Relaxed structures: GdSi on ZnSe(001)

The contact is strained to fit the semiconductor's face, in one or more orientations, and the learned potential PET-MAD chose the terminations. DFT then relaxed each cell, with the semiconductor's middle held.

A periodic cell with two interfaces (Gd26Se38Si18Zn32), relaxed in r2SCAN:
114
Lattice="4.0073 4.0073 0 -8.0145 8.0145 0 1.9376 -0.9597 40.6403" pbc="T T T"
Se 0 2.004 0
Se -4.007 6.011 0
Se 0 6.011 0
Se -4.007 10.018 0
Zn 2.004 2.004 1.417
Zn -2.004 6.011 1.417
Zn 2.004 6.011 1.417
Zn -2.004 10.018 1.417
Se -2.004 4.007 2.834
Se 2.004 4.007 2.834
Se -6.011 8.014 2.834
Se -2.004 8.014 2.834
Zn 0 4.007 4.25
Zn 4.007 4.007 4.25
Zn -4.007 8.014 4.25
Zn 0 8.014 4.25
Se -0.039 1.988 5.646
Se -4.02 6.004 5.687
Se -0.037 6.023 5.67
Se -3.93 10.025 5.658
Zn 2.027 2.002 6.928
Zn -2.025 6.007 7.114
Zn 1.958 6.032 7.079
Zn -1.966 9.981 7.167
Se 1.85 3.93 8.384
Se -1.981 4.001 8.509
Se -5.885 8.121 8.482
Se -2.135 7.982 8.617
Zn 3.954 3.876 9.441
Zn -4.051 4.292 9.847
Zn -4.081 8.456 10.208
Gd -0.061 3.659 10.735
Se 1.844 5.68 11.287
Se -3.568 10.572 11.299
Zn -3.813 5.264 11.958
Se 1.115 2.092 12.724
Se -4.247 7.578 12.668
Se -1.431 4.943 12.768
Gd 3.079 4.111 13.454
Gd 0.499 6.872 13.59
Gd -2.215 9.457 13.614
Gd -0.196 3.49 14.9
Gd -2.895 6.179 14.858
Gd -5.558 8.826 14.883
Si -3.474 10.926 15.843
Si 1.889 5.569 15.85
Si -0.818 8.22 15.893
Si 2.193 3.213 16.492
Si -0.477 5.89 16.509
Si -3.162 8.56 16.513
Gd 0.226 1.248 17.686
Gd -2.451 3.921 17.678
Gd -5.138 6.585 17.678
Gd 0.905 4.59 18.805
Gd -1.778 7.265 18.808
Gd -4.453 9.946 18.808
Si -1.173 2.523 19.981
Si -3.841 5.207 19.979
Si -6.519 7.869 19.985
Si 1.195 2.224 20.546
Si -1.472 4.894 20.543
Si -4.149 7.575 20.548
Gd 3.13 4.157 21.723
Gd 0.469 6.83 21.713
Gd -2.217 9.515 21.722
Gd -0.187 3.503 22.842
Gd -2.851 6.193 22.831
Gd -5.54 8.856 22.848
Si 4.505 2.886 24.031
Si 1.864 5.538 24.02
Si -0.814 8.231 23.995
Si -0.472 5.877 24.679
Si -3.166 8.563 24.705
Si 2.172 3.204 24.752
Gd -2.413 3.949 25.616
Gd -5.107 6.626 25.621
Gd 0.237 1.26 25.672
Gd -1.703 7.31 26.917
Gd 3.611 1.938 27.138
Gd 0.921 4.658 27.074
Se -3.724 5.31 27.696
Se 1.62 -0.102 27.811
Se -1.121 2.671 27.793
Se -2.809 8.519 29.214
Se 2.134 3.247 29.276
Zn -0.091 6.647 29.413
Gd 0.12 1.188 29.81
Zn -2.884 6.01 29.977
Zn -1.086 4.959 31.135
Zn -3.755 9.101 31.298
Se -0.134 2.968 32.123
Se -0.07 7.109 32.092
Se 4.025 3.251 32.177
Se -4.137 6.95 32.2
Zn -2.15 2.992 33.55
Zn 1.923 3.105 33.495
Zn -2.06 7.032 33.524
Zn -6.066 7.081 33.681
Se 1.944 1.117 34.988
Se -2.068 5.026 34.978
Se 1.929 5.037 34.996
Se -2.076 9.032 34.999
Zn -0.066 1.044 36.39
Zn -4.073 5.051 36.39
Zn -0.066 5.051 36.39
Zn -4.073 9.058 36.39
Se -0.066 3.048 37.807
Se 3.941 3.048 37.807
Se -4.073 7.055 37.807
Se -0.066 7.055 37.807
Zn -2.07 3.048 39.224
Zn 1.938 3.048 39.224
Zn -6.077 7.055 39.224
Zn -2.07 7.055 39.224

A periodic cell with two interfaces (Gd22Se38Si18Zn31), relaxed in r2SCAN:
109
Lattice="8.0145 0 0 0 8.0145 0 -4.0103 2.2978 40.1869" pbc="T T T"
Se 0 2.004 0
Se 4.007 2.004 0
Se 0 6.011 0
Se 4.007 6.011 0
Zn 2.004 2.004 1.417
Zn 6.011 2.004 1.417
Zn 2.004 6.011 1.417
Zn 6.011 6.011 1.417
Se 2.004 4.007 2.834
Se 6.011 4.007 2.834
Se 2.004 8.014 2.834
Se 6.011 8.014 2.834
Zn 0 4.007 4.25
Zn 4.007 4.007 4.25
Zn 0 8.015 4.25
Zn 4.007 8.014 4.25
Se 4.006 6.025 5.635
Se -0.001 2 5.716
Se 4.006 1.99 5.668
Se -0.001 6.018 5.655
Zn 2.007 6.037 7.041
Zn 6.006 6.037 7.041
Zn 2.042 1.957 7.122
Zn 5.971 1.957 7.122
Se 2.215 4.061 8.456
Se 5.796 4.061 8.456
Se 2.016 7.96 8.555
Se 5.995 7.96 8.555
Zn -0.002 3.644 8.97
Zn -0.002 7.918 9.961
Zn 4.005 7.992 10.032
Se -0.002 2.199 10.994
Se 4.005 2.184 11.072
Gd 2.061 4.268 11.52
Gd 5.948 4.268 11.519
Se -0.003 6.273 11.784
Se 4.005 6.337 11.881
Gd -0.003 1.508 13.761
Gd 4.005 1.492 13.767
Si 2 3.549 14.222
Si 6.009 3.55 14.221
Gd -0.002 5.478 14.925
Gd 4.005 5.476 14.943
Si 1.989 7.754 15.321
Si 6.02 7.754 15.321
Si -0.003 8.29 16.719
Si 4.005 8.281 16.728
Gd 1.999 2.523 16.79
Gd 6.011 2.523 16.79
Si -0.002 4.29 18.186
Si 4.005 4.292 18.182
Gd 2.001 6.533 18.151
Gd 6.009 6.533 18.151
Gd -0.002 1.465 19.538
Gd 4.005 1.464 19.537
Si 2.002 3.705 19.682
Si 6.007 3.705 19.682
Si -2.007 7.721 20.889
Si 2.001 7.721 20.889
Gd -0.002 5.42 21.081
Gd 4.005 5.42 21.081
Si -0.002 8.338 22.276
Si 4.005 8.339 22.277
Gd -2.006 2.545 22.709
Gd 2.002 2.545 22.709
Gd -2.005 6.67 23.709
Gd 2.001 6.67 23.709
Si -0.002 4.436 24.045
Si 4.005 4.437 24.045
Si -2.006 4.266 25.558
Si 2.001 4.266 25.558
Se -2.006 8.296 25.958
Se 2.001 8.296 25.958
Gd -0.002 2.28 26.679
Gd 4.005 2.28 26.679
Gd -0.002 6.238 26.856
Gd 4.005 6.238 26.855
Se -0.003 4.206 28.836
Se 4.004 4.206 28.836
Se -0.003 8.317 28.891
Se 4.005 8.317 28.891
Zn -2.007 4.266 30.275
Zn 2.001 4.266 30.275
Zn -2.006 8.303 30.277
Zn 2.001 8.303 30.277
Se -2.006 2.286 31.711
Se 2.001 2.286 31.711
Se -2.006 6.28 31.68
Se 2.001 6.28 31.68
Zn -0.003 2.294 33.115
Zn 4.005 2.294 33.115
Zn -0.003 6.29 33.093
Zn 4.005 6.29 33.093
Se -0.003 4.299 34.531
Se 4.004 4.299 34.531
Se -0.003 8.296 34.522
Se 4.004 8.296 34.522
Zn -2.007 4.301 35.937
Zn 2.001 4.301 35.937
Zn -2.007 8.309 35.937
Zn 2.001 8.309 35.937
Se -2.007 2.298 37.353
Se 2.001 2.298 37.353
Se -2.007 6.305 37.353
Se 2.001 6.305 37.353
Zn -0.003 2.298 38.77
Zn 4.004 2.298 38.77
Zn -0.003 6.305 38.77
Zn 4.004 6.305 38.77
